Relaxed structures: amorphous SiO2/HfO2 with an oxide layer of 50% Be and 50% Li

Each slab has the added oxide between SiO2 below and HfO2 above. Learned potentials melted, quenched and relaxed it. DFT then relaxed only its middle, for up to 12 steps.

A slab (Be4Hf24Li4O102Si24), relaxed in r2SCAN:
158
Lattice="10.5 0 0 0 10.5 0 0 0 28" pbc="T T F"
O 5.556 5.339 5.479
O 2.915 6.08 5.505
O 3.831 10.454 5.518
O 4.749 7.971 5.599
O 6.627 9.704 5.622
O 1.243 9.675 5.753
O 7.293 3.114 6.031
Si 4.431 6.442 5.984
O 9.223 9.119 6.021
O 1.045 4.351 6.139
O 0.517 7.113 6.138
Si 5.069 9.499 6.058
Si 2.395 0.167 6.316
O 1.891 1.73 6.371
O 9.864 2.401 6.442
Si 1.555 5.878 6.395
Si 6.113 4.17 6.477
Si 0.204 8.68 6.529
Si 7.862 9.688 6.699
Si 0.844 2.901 6.876
O 4.822 3.277 6.949
Si 8.362 2.306 7.008
O 8.015 0.734 7.187
O 4.457 6.346 7.598
O 5.171 9.845 7.657
O 6.718 4.893 7.816
O 2.683 10.059 7.803
O 7.599 8.615 7.914
O 1.917 5.953 7.976
O 0.293 8.938 8.136
Si 4.509 2.993 8.529
O 8.348 3.036 8.479
O 0.941 3.118 8.489
Si 4.021 10.445 8.638
O 3.85 1.557 8.728
Si 3.371 5.82 8.661
Si 7.117 3.914 9.059
O 3.652 4.265 9.078
O 10.346 0.906 9.348
O 5.894 2.907 9.348
Si 7.646 8.786 9.518
Si 0.029 9.783 9.479
Si 0.75 2.211 9.845
O 9.129 9.217 10.019
O 3.317 6.512 10.129
O 3.781 9.912 10.103
O 6.583 9.77 10.285
O 7.499 4.63 10.437
O 7.213 7.502 10.449
O 2.035 1.498 10.587
O 1.194 9.548 10.562
O 10.446 3.062 10.937
Si 2.496 10.465 10.943
Li 9.1 1.768 11.419
Si 6.455 8.622 11.526
Be 0.059 4.478 11.63
O 1.319 5.36 11.569
Si 2.735 6.121 11.621
Li 8.731 6.934 11.637
Si 7.665 4.28 12.045
O 7.529 2.622 12.128
O 5.059 8.276 12.105
O 9.164 4.911 12.347
O 2.44 7.668 12.288
O 3.029 10.185 12.412
O 10.181 7.729 12.517
O 7.613 8.808 12.585
O 3.811 5.59 12.679
Be 3.763 8.681 12.746
O 6.555 4.922 13.016
O 8.765 0.707 13.06
Si 1.116 7.87 13.244
Si 7.463 1.584 13.439
Hf 9.274 9.323 13.558
O 1.014 9.439 13.748
O 6.15 0.672 13.772
Be 2.483 10.114 13.885
Li 9.488 6.044 14.079
Hf 4.891 4.943 14.189
O 3.761 3.393 14.36
O 3.705 8.905 14.401
O 1.232 6.944 14.545
O 7.655 2.573 14.649
O 3.115 0.772 14.679
O 8.556 7.649 14.69
Hf 4.993 10.272 15.189
Si 3.286 2.234 15.331
O 9.347 9.796 15.547
O 9.282 4.989 15.566
O 5.918 4.809 15.841
Si 8.3 8.606 15.942
O 6.793 9.342 15.905
Hf 7.661 3.881 16.09
O 3.632 6.097 16.068
O 4.66 1.8 16.201
O 1.966 2.564 16.183
Hf 2.1 7.487 16.293
O 1.869 9.368 16.957
O 9.479 3.002 17.161
O 4.733 9.54 17.15
Li 10.247 10.236 17.231
O 0.687 6.708 17.328
Hf 9.97 5.162 17.393
O 6.965 2.584 17.537
O 8.312 8.133 17.464
O 8.13 5.263 17.969
Hf 4.244 5.782 17.974
O 8.262 0.174 18.096
Hf 4.999 2.433 18.095
Hf 1.669 2.477 18.122
O 3.441 3.863 18.134
Hf 6.708 9.324 18.052
O 3.229 7.49 18.273
O 3.211 1.139 18.407
Hf 3.15 9.605 18.373
Hf 8.621 1.968 18.557
O 5.975 7.28 18.633
O 0.345 0.998 18.677
O 5.757 0.634 18.817
O 0.623 4.117 18.759
O 5.769 4.523 18.758
Be 6.945 5.797 18.771
O 1.922 2.413 20.342
O 7.172 2.413 20.34
O 1.923 5.913 20.345
O 7.173 5.915 20.342
O 1.926 9.408 20.347
O 7.174 9.411 20.343
O 4.645 2.421 20.536
O 9.895 2.412 20.535
O 4.644 5.924 20.538
O 9.896 5.916 20.538
O 4.645 9.419 20.538
O 9.897 9.413 20.538
Hf 0.511 0.664 20.825
Hf 5.76 0.669 20.824
Hf 0.51 4.164 20.825
Hf 5.76 4.172 20.824
Hf 0.514 7.665 20.83
Hf 5.763 7.67 20.827
Hf 3.175 2.419 21.926
Hf 8.423 2.412 21.925
Hf 3.175 5.92 21.93
Hf 8.425 5.914 21.927
Hf 3.178 9.417 21.931
Hf 8.426 9.413 21.927
O 1.879 0.669 22.3
O 4.321 0.671 22.349
O 7.128 0.667 22.299
O 9.57 0.663 22.349
O 1.879 4.17 22.3
O 7.129 4.168 22.299
O 9.57 4.162 22.348
O 1.884 7.664 22.306
O 7.133 7.665 22.301
O 4.321 4.171 22.351
O 4.327 7.672 22.357
O 9.575 7.665 22.355

A slab (Be4Hf24Li4O102Si24), relaxed in r2SCAN:
158
Lattice="10.5 0 0 0 10.5 0 0 0 27" pbc="T T F"
O 7.792 6.409 5.134
O 9.318 0.576 5.247
O 5.131 6.697 5.242
O 4.4 3.028 5.324
O 6.5 4.325 5.287
O 0.735 9.336 5.271
O 9.634 3.344 5.418
O 1.735 3.892 5.509
O 2.828 7.731 5.531
O 7.236 1.981 5.572
O 10.344 5.91 5.625
Si 6.416 5.857 5.708
Si 8.843 1.992 5.908
Si 5.953 2.95 5.889
O 9.013 8.357 5.887
Si 0.259 4.372 6.028
Si 9.833 9.723 5.984
Si 9.035 6.769 6.089
Si 2.049 9.017 6.129
Si 3.193 3.701 6.237
O 2.794 10.474 6.236
Si 3.943 6.858 6.344
O 3.531 5.275 6.718
O 6.294 5.914 7.338
O 3.059 2.506 7.359
O 9.304 1.963 7.477
O 5.747 2.725 7.478
Si 2.815 0.906 7.589
O 4.352 7.884 7.581
O 1.593 8.544 7.611
O 9.842 10.011 7.584
O 0.318 4.396 7.656
O 8.743 6.346 7.662
Si 10.226 0.905 8.311
O 1.346 0.961 8.28
Si 7.461 5.685 8.44
O 3.918 0.04 8.474
O 7.516 4.09 8.757
Si 4.229 8.936 8.836
Si 6.077 3.277 8.941
Si 0.874 4.851 9.136
O 1.038 6.466 9.085
Si 1.476 8.029 9.136
O 4.935 4.307 9.417
O 5.696 8.836 9.45
O 2.31 4.205 9.561
Li 8.737 2.804 9.745
O 2.977 8.323 9.735
O 9.625 0.79 9.79
O 7.143 6.593 9.759
O 0.376 8.884 9.947
O 6.395 2.147 10.04
O 8.224 8.988 10.11
O 10.214 4.144 10.151
Si 3.672 3.92 10.394
Si 6.846 8.129 10.359
Si 9.598 9.74 10.461
O 3.863 2.334 10.7
Si 5.304 1.751 11.298
O 5.329 0.221 11.6
O 1.152 5.519 11.584
Si 10.38 4.546 11.78
O 3.926 4.742 11.8
O 6.357 8.197 11.883
O 9.787 10.122 11.987
O 9.112 5.379 12.323
O 5.721 2.738 12.528
Be 6.076 9.744 12.572
O 0.173 3.333 12.823
Be 5.056 4.076 12.893
Hf 2.478 5.991 12.933
Li 5.769 6.769 13.048
O 3.876 7.408 13.226
O 7.405 10.415 13.224
O 8.752 8.143 13.3
Si 8.869 9.757 13.274
Li 7.338 1.81 13.603
O 0.914 7.037 13.844
Hf 9.373 6.45 13.978
O 5.124 9.61 14.037
O 2.459 4.533 14.101
O 5.51 4.917 14.081
Si 3.881 8.584 14.319
Si 10.148 3.133 14.416
O 8.874 2.241 14.47
O 9.773 10.193 14.531
Be 1.14 8.313 14.718
O 2.429 9.146 14.689
O 9.891 4.66 14.987
O 7.956 6.177 15.415
O 0.839 2.703 15.566
O 4.496 8.031 15.757
O 4.185 2.992 15.937
Hf 2.399 4.212 16.011
Hf 5.678 4.457 16.013
O 0.238 8.327 15.982
O 7.644 8.555 15.989
Hf 5.958 9.668 15.993
Be 8.762 4.944 16.133
O 7.603 3.814 16.308
Hf 9.199 9.761 16.343
O 7.322 0.589 16.375
O 3.912 5.475 16.507
O 1.382 5.688 16.709
Li 2.663 9.693 16.688
O 4.544 0.132 16.875
O 9.31 5.892 17.448
Hf 7.69 7.074 17.406
O 2.157 0.763 17.492
O 9.574 0.787 17.519
Hf 7.811 2.219 17.492
O 6.065 5.902 17.488
Hf 3.959 1.827 17.578
Hf 0.642 2 17.553
Hf 0.498 7.113 17.583
Hf 4.283 7.123 17.559
O 2.454 8.104 17.94
O 5.891 8.464 17.926
O 5.858 2.871 17.972
O 2.353 3.27 17.965
O 9.302 8.467 18.045
O 9.488 3.221 18.073
O 0.649 1.98 19.666
O 4.146 1.981 19.666
O 7.647 1.982 19.668
O 0.649 7.232 19.658
O 4.149 7.233 19.658
O 7.65 7.233 19.66
O 0.649 4.507 19.856
O 4.146 4.507 19.853
O 7.647 4.509 19.856
O 0.648 9.759 19.856
O 4.154 9.76 19.855
O 7.652 9.762 19.852
Hf 2.397 3.39 20.148
Hf 5.896 3.393 20.145
Hf 9.397 3.392 20.147
Hf 2.401 8.644 20.139
Hf 5.902 8.644 20.139
Hf 9.399 8.644 20.142
Hf 0.649 0.727 21.25
Hf 4.151 0.728 21.249
Hf 7.651 0.728 21.249
Hf 0.65 5.98 21.243
Hf 4.148 5.98 21.241
Hf 7.649 5.981 21.243
O 2.397 2.021 21.624
O 5.894 2.025 21.622
O 9.401 2.023 21.622
O 2.397 7.273 21.611
O 5.899 7.276 21.613
O 9.402 7.274 21.615
O 2.399 4.831 21.673
O 5.896 4.835 21.668
O 9.398 4.833 21.671
O 2.402 10.078 21.669
O 5.904 10.081 21.671
O 9.397 10.079 21.674

A slab (Be4Hf24Li4O102Si24), relaxed in r2SCAN:
158
Lattice="10.5 0 0 0 10.5 0 0 0 28" pbc="T T F"
O 3.676 7.601 5.465
O 3.082 10.198 5.599
O 5.307 5.463 5.681
O 2.122 2.226 5.762
O 2.661 4.949 5.756
O 0.123 4.007 5.957
O 5.762 9.239 5.972
Si 3.829 6.07 6.062
Si 4.127 9.036 6.144
O 0.396 0.261 6.19
O 7.866 4.524 6.214
O 7.292 7.121 6.206
Si 1.979 0.696 6.338
O 8.884 2.026 6.315
Si 1.704 3.715 6.318
O 8.358 9.813 6.269
Si 9.169 3.607 6.639
Si 6.698 5.622 6.561
Si 7.172 8.71 6.638
Si 9.377 0.523 6.767
O 3.804 6.419 7.645
O 4.008 9.13 7.761
O 2.336 0.606 7.933
O 1.901 3.538 7.921
O 6.119 5.39 8.113
O 9.402 3.874 8.225
O 7.287 8.563 8.272
O 9.405 0.626 8.394
O 8.967 6.445 8.508
Si 4.685 5.792 8.836
Si 3.455 10.267 8.756
Si 9.754 5.168 9.129
O 0.86 5.498 9.182
Si 8.414 7.812 9.182
O 4.608 0.813 9.279
Si 2.058 4.362 9.273
O 3.632 4.772 9.494
O 9.519 8.893 9.607
Li 6.312 9.647 9.746
O 5.012 7.05 9.826
Si 9.205 10.498 9.865
O 2.799 9.496 10.063
O 7.73 0.22 10.435
O 1.879 3.291 10.453
O 7.54 7.351 10.477
O 9.462 4.994 10.732
Si 4.738 1.099 10.918
O 10.189 0.592 11.005
Si 6.108 6.764 11.022
O 5.395 2.55 11.076
O 5.991 5.144 11.072
O 5.593 10.335 11.529
O 3.271 0.919 11.629
Si 2.715 9.849 11.649
Be 7.114 0.475 11.876
Si 2.148 3.825 11.968
Si 5.315 3.958 11.966
O 1.389 5.26 12.009
Si 10.249 5.356 12.146
O 3.712 4.104 12.299
O 5.758 7.511 12.358
Si 10.302 -0.001 12.519
O 10.101 6.934 12.478
O 1.34 9.939 12.492
Be 5.242 8.976 12.603
O 3.602 8.976 12.677
O 9.185 9.33 12.731
O 1.449 2.796 12.941
O 7.309 1.188 13.16
Li 2.326 1.256 13.283
O 6.165 3.814 13.274
O 9.814 4.379 13.338
Si 9.427 7.903 13.574
O 10.217 0.989 13.781
O 8.086 7.157 14.073
O 5.588 9.162 14.127
O 3.65 0.709 14.487
Hf 0.004 2.872 14.482
Li 8.431 0.341 14.577
Hf 6.646 2.459 14.671
O 10.324 8.39 14.808
Li 2.968 5.89 14.899
Hf 3.529 9.166 14.875
O 4.903 6.027 15.04
Hf 6.393 7.426 14.986
O 8.583 2.735 15.189
O 2.088 2.597 15.338
O 2.409 7.602 15.318
O 4.653 3.115 15.404
Si 3.586 1.924 15.524
Be 6.139 9.934 15.522
O 6.197 0.89 15.73
O 7.483 9.143 15.945
Be 8.306 3.971 16.213
O 9.407 5.121 16.235
O 6.799 4 16.31
O 5.019 8.873 16.29
O 2.165 9.898 16.269
O 2.764 4.88 16.537
Hf 0.85 8.323 16.51
O 0.071 2.718 16.639
Hf 5.091 4.892 16.678
O 6.605 6.693 16.912
O 3.445 1.578 17.146
O 9.14 0.204 17.269
Hf 1.972 3.092 17.35
O 9.393 7.929 17.322
Si 8.434 9.238 17.273
O 0.972 6.66 17.66
Hf 9.702 5.653 18.015
O 4.377 6.644 18.028
Hf 5.689 8.141 18.042
Hf 2.535 0.016 18.218
Hf 9.674 1.934 18.215
Hf 2.656 5.829 18.325
O 8.623 3.725 18.367
O 3.907 4.081 18.509
O 1.07 9.24 18.523
O 1.133 1.595 18.585
O 0.874 4.349 18.638
O 7.462 9.082 18.573
O 4.172 9.347 18.682
O 2.557 0.169 20.281
O 6.057 0.172 20.276
O 9.548 0.171 20.278
O 2.559 5.421 20.286
O 6.061 5.423 20.288
O 9.55 5.422 20.29
O 2.562 2.892 20.475
O 6.058 2.895 20.48
O 9.557 2.895 20.477
O 2.56 8.142 20.477
O 6.063 8.141 20.48
O 9.559 8.141 20.477
Hf 0.81 4.008 20.766
Hf 4.31 4.008 20.768
Hf 7.808 4.012 20.771
Hf 0.809 9.256 20.763
Hf 4.312 9.256 20.761
Hf 7.81 9.257 20.761
Hf 2.559 1.419 21.864
Hf 6.058 1.417 21.864
Hf 9.556 1.421 21.863
Hf 2.561 6.671 21.869
Hf 6.062 6.67 21.874
Hf 9.559 6.672 21.873
O 0.802 0.124 22.234
O 4.311 0.122 22.234
O 7.804 0.124 22.235
O 0.811 5.374 22.241
O 4.31 5.374 22.243
O 0.81 2.565 22.287
O 4.307 2.564 22.294
O 7.808 2.567 22.294
O 7.807 5.375 22.252
O 0.81 7.817 22.292
O 4.311 7.816 22.292
O 7.812 7.819 22.296

A slab (Be4Hf24Li4O102Si24), relaxed in r2SCAN:
158
Lattice="10.5 0 0 0 10.5 0 0 0 28" pbc="T T F"
O 2.317 4.683 5.419
O 4.77 3.497 5.613
O 10.159 4.002 5.582
O 4.715 6.122 5.69
O 7.372 3.883 5.971
Si 3.841 4.795 6.012
O 1.594 2.268 6.193
Si 1.159 3.825 6.208
O 6.919 7.622 6.224
O 6.469 1.469 6.445
Si 6.066 3.047 6.496
Si 8.874 3.632 6.533
O 2.811 0.039 6.566
O 8.157 9.908 6.566
Si 5.41 7.195 6.7
O 8.982 2.022 6.827
O 4.389 8.449 6.768
O 9.612 7.793 6.98
Si 7.846 0.887 7.122
Si 8.081 8.376 7.107
Si 2.26 1.358 7.342
Si 3.17 9.232 7.459
O 3.602 4.779 7.611
O 1.856 8.238 7.625
O 1.033 4.197 7.795
O 8.996 4.578 7.856
O 5.712 3.369 8.068
Si 0.318 7.854 8.101
O 3.384 2.216 8.154
O 5.585 6.609 8.215
O 1.217 0.791 8.445
Li 6.985 5.412 8.434
Si 4.162 3.597 8.553
O 7.768 0.681 8.708
Si 10.361 4.846 8.709
O 7.567 8.204 8.667
O 3.718 9.927 8.835
O 0.245 6.421 8.874
O 10.392 9.069 9.077
Si 0.382 0.07 9.657
Li 5.024 6.782 9.922
O 4.497 3.659 10.136
O 5.543 8.649 10.079
Si 7.144 8.648 10.143
Si 8.001 0.953 10.25
O 9.641 1.017 10.219
O 10.213 4.169 10.156
Si 4.155 9.427 10.333
O 6.904 2.103 10.63
O 7.624 10.011 10.874
O 1.345 0.016 10.967
O 7.614 7.366 10.972
O 3.304 8.26 11.101
O 4.458 0.226 11.19
Si 5.687 3.069 11.17
O 1.112 2.548 11.735
Si 10.373 3.617 11.711
O 6.416 4.378 11.736
O 5.089 6.544 11.874
Si 1.35 1.018 12.29
O 9.015 3.019 12.291
O 2.564 6.001 12.324
Si 3.612 7.182 12.333
O 4.886 2.422 12.389
O 9.784 7.341 12.376
Si 8.213 7.461 12.49
Si 4.363 0.911 12.667
O 0.387 4.841 12.681
Si 6.059 5.566 12.765
O 2.795 0.928 13.02
Be 1.953 4.855 13.081
O 7.511 6.151 13.204
Be 10.328 6.227 13.2
O 7.555 8.724 13.213
O 0.268 0.604 13.387
O 5.32 0.238 13.742
Be 8.807 2.502 13.704
O 3.841 7.814 13.786
O 8.089 1.237 14.236
O 5.322 5.275 14.182
O 2.413 4.09 14.318
Hf 7.036 10.062 14.518
O 9.99 6.354 14.713
O 9.777 2.881 14.909
Hf 10.048 0.779 15.236
O 9.028 9.5 15.386
O 7.408 3.946 15.478
Be 6.23 4.929 15.456
Hf 4.613 7.069 15.496
O 5.841 8.745 15.64
Hf 9.262 4.767 15.733
Si 2.305 4.448 15.844
O 3.1 5.818 16.215
Hf 9.944 7.865 16.25
O 1.113 0.088 16.296
O 0.728 4.52 16.342
O 6.071 6.097 16.388
O 6.814 0.406 16.604
O 1.212 7.424 16.778
Hf 7.445 2.47 17.041
O 2.688 3.377 17.072
O 8.894 6.383 17.066
O 9.213 1.193 17.184
O 4.01 8.083 17.255
Hf 5.299 9.676 17.338
O 5.691 3.34 17.433
Li 7.146 6.986 17.524
O 9.096 3.729 17.615
O 3.876 0.496 17.67
Hf 2.017 0.037 18.001
Hf 0.516 3.554 18.121
Hf 2.579 6.911 18.128
O 9.464 8.801 18.08
Hf 8.251 10.325 18.29
Hf 4.122 3.618 18.499
O 6.65 8.948 18.63
O 4.09 5.455 18.655
O 7.08 1.597 18.836
O 1.279 1.775 18.764
O 1.276 5.255 18.807
O 1.795 8.733 18.832
Li 9.461 7.078 18.942
O 2.842 3.484 20.393
O 8.093 3.481 20.396
O 2.838 6.992 20.39
O 8.09 6.98 20.395
O 2.844 10.483 20.388
O 8.095 10.476 20.396
O 0.317 3.484 20.584
O 5.569 3.483 20.59
O 0.313 6.985 20.584
O 5.564 6.983 20.587
O 0.318 10.483 20.583
O 5.569 10.482 20.589
Hf 1.434 1.734 20.874
Hf 6.684 1.732 20.882
Hf 1.431 5.236 20.875
Hf 6.681 5.234 20.88
Hf 1.433 8.734 20.872
Hf 6.683 8.732 20.88
Hf 4.097 3.482 21.977
Hf 9.349 3.481 21.977
Hf 4.094 6.984 21.975
Hf 9.347 6.982 21.977
Hf 4.097 10.481 21.974
Hf 9.352 10.48 21.976
O 2.806 1.735 22.345
O 2.802 5.238 22.346
O 2.805 8.739 22.346
O 5.246 1.732 22.402
O 8.058 1.734 22.351
O 10.498 1.731 22.397
O 5.243 5.233 22.403
O 8.056 5.234 22.35
O 10.496 5.233 22.399
O 5.245 8.73 22.402
O 8.056 8.732 22.353
O 10.498 8.733 22.399

A slab (Be4Hf24Li4O102Si24), relaxed in r2SCAN:
158
Lattice="10.5 0 0 0 10.5 0 0 0 28" pbc="T T F"
O 1.498 8.148 5.393
O 4.139 8.991 5.523
O 9.318 9.075 5.495
O 3.448 6.298 5.813
O 6.758 9.815 5.762
Si 2.994 7.885 5.996
Si 0.307 8.926 6.184
O 0.81 10.486 6.287
Si 5.265 9.789 6.449
Si 8.231 9.89 6.421
O 5.073 0.924 6.623
O 8.931 0.849 6.813
O 4.364 3.748 6.854
O 0.397 2.699 7.065
Si 3.603 5.219 7.074
Si 0.012 1.104 7.176
Si 4.455 2.186 7.46
O 2.082 4.79 7.504
O 2.825 8.132 7.604
O 10.45 8.149 7.603
O 2.952 1.601 7.659
O 5.263 8.869 7.826
O 8.076 9.159 7.854
Si 1.056 3.74 8.174
O 4.382 6.175 8.182
O 8.307 6.559 8.274
Si 9.045 8.014 8.432
Si 4.171 7.804 8.462
O 0.596 0.721 8.674
O 5.297 2.321 8.859
Si 2.056 1.378 8.992
O 6.665 4.502 8.974
O 10.365 4.466 8.981
O 1.794 2.937 9.352
Si 7.468 5.839 9.502
Si 6.491 3.095 9.73
O 8.169 2.664 9.804
O 4.317 8.043 10.027
O 9.317 8.188 10.005
Si 9.355 3.852 10.154
O 6.493 6.856 10.237
O 2.826 0.819 10.277
Be 5.872 8.276 10.28
O 8.525 5.179 10.577
Li 7.939 0.402 10.677
O 6.601 9.441 10.934
Li 4.643 6.312 11.034
O 5.915 3.017 11.213
O 10.304 3.261 11.325
Si 9.605 8.448 11.562
O 9.721 10.101 11.609
Si 2.831 1.473 11.79
O 1.358 5.349 11.813
O 2.479 3.064 11.943
O 0.522 7.835 12.038
Be 5.617 1.779 12.058
Si 1.056 3.813 12.231
O 1.494 0.824 12.451
O 6.903 0.998 12.54
O 4.252 1.234 12.458
O 8.396 8.027 12.576
Si 0.001 0.415 12.806
O 4.622 6.053 12.904
Si 0.833 6.462 12.88
Hf 6.673 9.284 12.893
O 9.431 1.537 13.247
O 4.696 8.813 13.298
O 9.915 5.95 13.437
Li 4.383 4.275 13.48
Si 7.958 1.146 13.813
O 0.681 3.707 13.796
Si 4.904 7.272 13.859
O 1.922 6.595 14.049
O 0.19 9.968 14.06
O 7.423 4.822 14.22
O 6.524 7.526 14.182
O 7.802 10.142 14.35
Hf 8.339 6.583 14.37
Li 3.442 9.572 14.781
O 7.541 2.217 14.896
O 5.257 3.347 15.019
Si 6.871 3.654 15.134
O 9.725 7.903 15.321
Si 0.632 3.638 15.425
O 4.298 7.235 15.386
Si 0.316 9.122 15.368
O 1.845 8.711 15.573
O 1.837 2.635 15.777
Hf 2.222 6.768 16.027
O 9.737 3.291 16.154
O 0.971 5.089 16.221
O 7.989 6.427 16.471
O 4.233 9.85 16.568
O 10.277 9.826 16.725
O 6.9 3.944 16.757
O 3.732 4.813 16.806
Hf 5.308 8.22 17.009
Hf 4.883 3.157 17.054
O 7.226 9.082 17.064
Be 1.907 2.399 17.244
Hf 9.078 7.992 17.353
O 0.594 7.165 17.525
Be 9.547 2.73 17.614
O 3.393 7.419 17.711
O 3.296 2.058 17.791
O 5.729 1.395 17.914
O 8.758 1.393 18.06
O 0.629 2.176 18.071
Hf 7.379 5.344 18.213
O 5.813 6.66 18.234
Hf 3.838 0.203 18.314
Hf 0.222 5.379 18.324
Hf 7.235 0.175 18.37
Hf 0.123 0.313 18.453
Hf 3.921 5.71 18.528
O 9.1 4.043 18.693
O 5.438 4.186 18.837
O 8.943 6.581 18.775
O 1.979 9.985 18.769
O 2.026 4.716 18.906
O 5.412 9.421 18.889
O 9.034 9.435 18.935
O 0.25 0.183 20.536
O 3.735 0.175 20.53
O 7.255 0.177 20.535
O 0.251 5.432 20.531
O 3.751 5.428 20.534
O 7.233 5.431 20.535
O 0.245 2.909 20.733
O 3.744 2.899 20.717
O 7.239 2.905 20.723
O 0.25 8.155 20.723
O 3.748 8.151 20.725
O 7.251 8.155 20.733
Hf 1.998 4.022 21.014
Hf 5.49 4.024 21.018
Hf 8.992 4.02 21.016
Hf 1.998 9.273 21.016
Hf 5.497 9.266 21.014
Hf 9.001 9.274 21.022
Hf 0.246 1.436 22.119
Hf 3.742 1.435 22.111
Hf 7.242 1.438 22.114
Hf 0.25 6.689 22.113
Hf 3.747 6.685 22.118
Hf 7.246 6.684 22.12
O 1.994 0.144 22.491
O 5.492 0.144 22.478
O 9 0.146 22.493
O 1.999 2.587 22.542
O 5.489 2.585 22.542
O 8.988 2.585 22.541
O 1.999 5.395 22.485
O 5.492 5.393 22.496
O 8.995 5.395 22.482
O 1.997 7.837 22.544
O 5.496 7.835 22.545
O 9.002 7.835 22.545

A slab (Be4Hf24Li4O102Si24), relaxed in r2SCAN:
158
Lattice="10.5 0 0 0 10.5 0 0 0 28" pbc="T T F"
O 9.98 6.447 5.351
O 8.835 9.25 5.372
O 1.002 4.284 5.697
O 8.344 1.584 5.778
Si 9.176 7.733 5.989
O 3.7 4.014 6.114
O 8.813 4.104 6.092
O 5.351 8.254 6.145
O 4.013 0.08 6.152
O 2.123 1.965 6.218
Si 10.143 5.045 6.191
O 7.734 7.048 6.181
Si 8.335 0.041 6.3
O 6.27 3.27 6.363
Si 2.203 3.553 6.523
Si 7.845 2.907 6.614
O 1.362 9.98 6.576
O 6.756 10.362 6.64
O 5.545 5.747 6.733
Si 2.582 0.539 6.805
Si 5.262 9.753 6.769
Si 5.084 4.227 6.931
Si 6.294 7.138 6.862
O 10.095 8.07 7.286
O 9.394 0.018 7.556
Si 0.196 9.522 7.641
O 10.331 5.324 7.794
O 1.98 3.914 8.111
O 7.871 2.614 8.229
O 2.798 0.661 8.404
O 6.611 7.559 8.41
O 4.989 9.603 8.356
O 4.756 4.007 8.5
Si 0.583 4.335 8.84
O 10.26 2.956 9.013
O 0.914 9.46 9.09
Si 5.828 8.645 9.332
Si 8.73 2.957 9.557
Si 1.978 0.063 9.697
Si 5.322 4.111 10.041
O 7.026 9.486 10.003
O 8.543 4.482 10.157
O 0.865 5.126 10.206
O 6.18 5.492 10.187
O 4.78 8.006 10.38
O 0.904 0.927 10.577
O 8.819 1.726 10.643
O 6.352 2.948 10.626
O 8.257 7.234 10.593
O 3.019 9.936 10.726
Si 7.668 5.715 10.828
Li 0.847 7.565 10.901
O 4.076 4.041 11.075
Si 7.986 8.783 11.106
O 9.434 9.591 11.057
Si 9.933 0.639 11.229
Si 3.75 8.682 11.482
Si 0.713 4.854 11.808
O 2.546 7.645 11.859
Si 6.451 2.465 12.229
O 10.454 6.29 12.229
O 6.043 0.964 12.327
O 10.397 3.6 12.276
O 2.191 4.986 12.423
O 7.59 5.627 12.427
O 7.225 8.935 12.511
Be 9.382 2.534 12.607
Si 4.024 4.327 12.704
Be 2.826 6.396 12.724
O 4.635 9.075 12.741
O 9.927 1.05 12.798
Be 5.993 9.976 12.895
O 7.901 2.867 12.992
O 5.651 3.698 13.072
O 4.231 5.887 13.142
Li 5.725 7.263 13.121
O 3.372 3.182 13.712
Si 10.243 6.659 13.8
Li 8.199 9.548 13.99
O 9.656 8.128 14.096
Hf 7.436 4.647 14.152
Li 0.434 0.6 14.345
O 1.202 6.492 14.518
O 6.308 10.133 14.486
O 9.37 5.502 14.644
O 6.314 6.156 14.82
Si 2.552 2.856 15.022
O 2.128 1.263 15.154
O 1.276 3.798 15.268
Be 10.047 8.632 15.498
O 9.811 10.142 15.728
O 7.337 3.735 16.026
Hf 0.56 5.432 16.138
Hf 5.889 10.074 16.268
O 3.453 2.865 16.465
O 4.467 8.325 16.536
Hf 5.702 6.689 16.556
O 0.074 7.601 16.598
O 7.085 8.459 16.678
O 7.21 0.827 17.024
Hf 2.4 1.079 17.162
O 0.425 1.748 17.228
Hf 9.123 0.698 17.286
O 4.367 5.508 17.341
O 9.623 4.551 17.394
O 4.24 0.175 17.565
O 1.702 4.778 17.775
O 7.179 6.001 17.843
Hf 7.558 3.962 17.9
O 1.824 9.814 17.916
Hf 3.857 3.879 18.211
Hf 3.743 8.806 18.343
Hf 0.39 3.374 18.418
Hf 0.425 8.387 18.374
O 9.181 9.615 18.414
O 5.704 3.212 18.541
Hf 7.633 8.001 18.497
O 2.324 2.358 18.844
O 8.99 2.421 18.782
O 2.225 7.534 18.898
O 5.596 7.875 18.89
O 9.361 7.173 19.001
O 0.44 3.586 20.523
O 3.939 3.585 20.526
O 7.443 3.589 20.528
O 0.445 8.835 20.535
O 3.954 8.838 20.533
O 7.449 8.84 20.538
O 0.445 1.061 20.717
O 3.945 1.062 20.723
O 7.445 1.066 20.73
O 0.445 6.314 20.721
O 3.945 6.315 20.721
O 7.445 6.316 20.728
Hf 2.194 2.18 21.008
Hf 5.694 2.18 21.014
Hf 9.196 2.181 21.011
Hf 2.196 7.431 21.016
Hf 5.696 7.432 21.02
Hf 9.196 7.434 21.021
Hf 0.443 4.844 22.106
Hf 3.941 4.845 22.107
Hf 7.443 4.846 22.112
Hf 0.447 10.099 22.113
Hf 3.946 10.097 22.115
Hf 7.446 10.098 22.119
O 2.193 0.748 22.539
O 5.693 0.748 22.543
O 9.2 0.749 22.54
O 2.192 3.555 22.476
O 5.692 3.555 22.481
O 9.194 3.556 22.48
O 2.194 5.995 22.537
O 5.691 5.994 22.543
O 9.196 5.996 22.541
O 2.198 8.806 22.485
O 5.697 8.808 22.49
O 9.197 8.807 22.493
